Relaxed point defects in NiCo3Si4 (R3)

Each is one defect in a periodic cell, named by the atoms that it adds and removes. Nearby atoms may have rearranged, and its site needn't be the most stable one. Unless it was free, the lattice is the bulk crystal's, which may come from another functional.

Sb in place of one Co atom (Co26Ni9SbSi36), relaxed in r2SCAN:
72
Lattice="3.1058 -5.3794 7.6403 -6.2116 0 7.6403 -3.1058 -5.3794 -7.6403" pbc="T T T"
Ni -3.087 -5.418 -6.501
Co -2.198 -6.642 -2.909
Co -4.684 -5.579 -2.871
Co -2.45 -3.935 -2.911
Si -1.557 -8.74 -2.17
Si -6.799 -5.034 -2.151
Si -0.932 -2.338 -2.122
Si -3.115 -5.372 -1.167
Co -5.274 -4.865 -0.378
Co -1.59 -3.709 -0.392
Co -2.399 -7.54 -0.297
Si -0.483 -8.788 0.127
Si -0.948 -5.768 0.199
Si -4.655 -6.962 0.423
Si -7.157 -5.933 0.396
Si -3.733 -3.255 0.417
Si -1.55 -1.584 0.416
Ni -3.118 -5.395 1.202
Si -3.295 -9.177 1.281
Si -6.218 -3.569 1.341
Si -0.005 -3.569 1.336
Sb -1.528 -7.405 2.133
Co 0.552 -5.748 2.14
Co -5.285 -8.436 2.172
Co 0.832 -8.441 2.156
Co -5.623 -5.692 2.16
Co -2.212 -3.044 2.165
Co -4.699 -1.948 2.166
Si -0.84 -9.796 3.046
Si -7.744 -5.179 2.954
Si -1.557 -4.999 3.013
Si -4.089 -4.104 2.974
Si -0.608 -1.497 2.954
Si -3.909 -6.776 3.08
Ni -3.076 -8.949 3.63
Ni -6.233 -3.559 3.667
Ni 0.038 -3.56 3.69
Si -6.258 -7.172 3.896
Si -3.128 -1.788 3.904
Si 0.197 -7.142 4.059
Co -2.117 -6.659 4.647
Co -5.554 -9.311 4.725
Co -4.69 -5.509 4.746
Co 1.582 -5.509 4.7
Co -2.465 -3.916 4.742
Co -5.291 -1.276 4.709
Si -1.543 -8.762 5.493
Si -4.03 -7.706 5.484
Si -6.802 -5.003 5.463
Si -0.586 -5.029 5.494
Si -4.646 -3.355 5.498
Si -0.946 -2.337 5.531
Ni -6.198 -7.147 6.2
Ni -3.097 -1.788 6.241
Ni -0.012 -7.177 6.3
Si -3.103 -5.389 6.438
Co -4.602 -9.124 7.232
Co -2.477 -7.526 7.242
Co 0.932 -4.885 7.229
Co -5.244 -4.831 7.244
Co -1.605 -3.746 7.233
Co -5.561 -2.138 7.258
Si -4.662 -6.954 8.033
Si -0.979 -5.969 8.026
Si -3.709 -3.231 8.047
Ni -3.116 -5.372 8.782
Co 0.615 -5.755 9.811
Co -4.677 -1.966 9.803
Si -3.717 -6.806 10.564
Si -1.576 -5.182 10.622
Si -4.045 -4.133 10.582
Si -3.072 -5.417 14.061

Sb in place of one Ni atom (Co27Ni8SbSi36), relaxed in r2SCAN:
72
Lattice="3.1058 -5.3794 7.6403 -6.2116 0 7.6403 -3.1058 -5.3794 -7.6403" pbc="T T T"
Sb -3.106 -5.379 -6.479
Co -2.163 -6.668 -2.914
Co -4.693 -5.551 -2.914
Co -2.461 -3.919 -2.914
Si -1.535 -8.754 -2.151
Si -6.813 -5.053 -2.151
Si -0.969 -2.332 -2.151
Si -3.106 -5.379 -1.208
Co -2.496 -7.501 -0.398
Co -5.248 -4.847 -0.398
Co -1.573 -3.79 -0.398
Si -0.608 -8.383 0.34
Si -6.956 -6.041 0.34
Si -1.753 -1.714 0.34
Si -4.621 -6.986 0.408
Si -0.957 -5.888 0.408
Si -3.739 -3.264 0.408
Ni -3.106 -5.379 1.138
Si -3.095 -8.966 1.343
Si -6.217 -3.595 1.343
Si -0.005 -3.577 1.343
Co -5.29 -8.458 2.15
Co 0.652 -5.731 2.15
Co -4.68 -1.949 2.15
Co -1.575 -7.315 2.162
Co -5.548 -5.737 2.162
Co -2.195 -3.086 2.162
Si -3.71 -6.821 2.951
Si -1.555 -5.181 2.951
Si -4.053 -4.135 2.951
Si -1.045 -9.348 3.152
Si -7.573 -5.18 3.152
Si -0.699 -1.611 3.152
Ni -3.165 -8.952 3.692
Ni 0.018 -3.644 3.692
Ni -6.17 -3.542 3.692
Si -6.187 -7.196 3.882
Si 0.008 -7.14 3.882
Si -3.138 -1.803 3.882
Co -5.551 -9.306 4.677
Co -2.19 -6.661 4.707
Co -4.673 -5.532 4.707
Co 1.517 -5.534 4.677
Co -2.454 -3.946 4.707
Co -5.283 -1.299 4.677
Si -1.573 -8.757 5.532
Si -4.058 -7.714 5.508
Si -6.797 -5.018 5.532
Si -0.608 -5.037 5.508
Si -4.651 -3.388 5.508
Si -0.947 -2.364 5.532
Ni -0.042 -7.162 6.196
Ni -6.182 -7.142 6.196
Ni -3.094 -1.834 6.196
Si -3.106 -5.379 6.426
Co -4.7 -9.189 7.278
Co -2.48 -7.518 7.262
Co -5.271 -4.852 7.262
Co 0.99 -4.855 7.278
Co -1.566 -3.768 7.262
Co -5.608 -2.094 7.278
Si -4.64 -6.971 8.037
Si -0.96 -5.912 8.037
Si -3.717 -3.254 8.037
Ni -3.106 -5.379 8.765
Co -5.328 -8.51 9.804
Co 0.716 -5.739 9.804
Co -4.705 -1.89 9.804
Si -3.71 -6.835 10.56
Si -1.543 -5.175 10.56
Si -4.064 -4.128 10.56
Si -3.106 -5.379 13.882

Sb in place of one Si atom (Co27Ni9SbSi35), relaxed in r2SCAN:
72
Lattice="3.1058 -5.3794 7.6403 -6.2116 0 7.6403 -3.1058 -5.3794 -7.6403" pbc="T T T"
Ni -3.106 -5.379 -6.517
Co -2.157 -6.724 -3.001
Co -4.744 -5.529 -3.001
Co -2.416 -3.885 -3.001
Si -1.538 -8.776 -2.14
Si -6.831 -5.039 -2.14
Si -0.949 -2.324 -2.14
Sb -3.106 -5.379 -1.203
Co -2.447 -7.604 -0.358
Co -5.361 -4.838 -0.358
Co -1.509 -3.697 -0.358
Si -0.594 -8.635 0.406
Si -7.181 -5.927 0.406
Si -1.542 -1.576 0.406
Si -4.701 -6.992 0.462
Si -0.912 -5.954 0.462
Si -3.705 -3.192 0.462
Ni -3.106 -5.379 1.241
Si -3.113 -8.983 1.346
Si -6.223 -3.571 1.346
Si 0.019 -3.584 1.346
Co -5.3 -8.467 2.179
Co -1.573 -7.333 2.178
Co -5.564 -5.73 2.178
Co 0.665 -5.736 2.179
Co -2.18 -3.075 2.178
Co -4.682 -1.935 2.179
Si -0.969 -9.508 2.928
Si -7.75 -5.166 2.928
Si -0.599 -1.464 2.928
Si -3.716 -6.839 2.969
Si -1.537 -5.178 2.969
Si -4.065 -4.121 2.969
Ni -3.128 -8.958 3.669
Ni -6.194 -3.571 3.669
Ni 0.004 -3.609 3.669
Si -6.2 -7.177 3.886
Si -0.002 -7.161 3.886
Si -3.115 -1.801 3.886
Co -5.565 -9.322 4.714
Co -2.198 -6.647 4.714
Co -4.658 -5.532 4.714
Co 1.538 -5.537 4.714
Co -2.462 -3.959 4.714
Co -5.291 -1.279 4.714
Si -1.603 -8.714 5.452
Si -4.081 -7.712 5.504
Si -0.598 -5.057 5.504
Si -6.745 -5.014 5.452
Si -4.639 -3.369 5.504
Si -0.969 -2.411 5.452
Ni -6.224 -7.161 6.227
Ni -0.004 -7.189 6.227
Ni -3.09 -1.788 6.227
Si -3.106 -5.379 6.442
Co -4.689 -9.11 7.255
Co -2.454 -7.527 7.26
Co -5.291 -4.87 7.26
Co 0.916 -4.885 7.255
Co -1.572 -3.741 7.26
Co -5.545 -2.143 7.255
Si -4.647 -6.962 8.045
Si -0.965 -5.923 8.045
Si -3.705 -3.254 8.045
Ni -3.106 -5.379 8.771
Co -5.294 -8.449 9.789
Co 0.647 -5.739 9.789
Co -4.671 -1.949 9.789
Si -3.705 -6.83 10.596
Si -1.55 -5.173 10.596
Si -4.063 -4.135 10.596
Si -3.106 -5.379 14.073
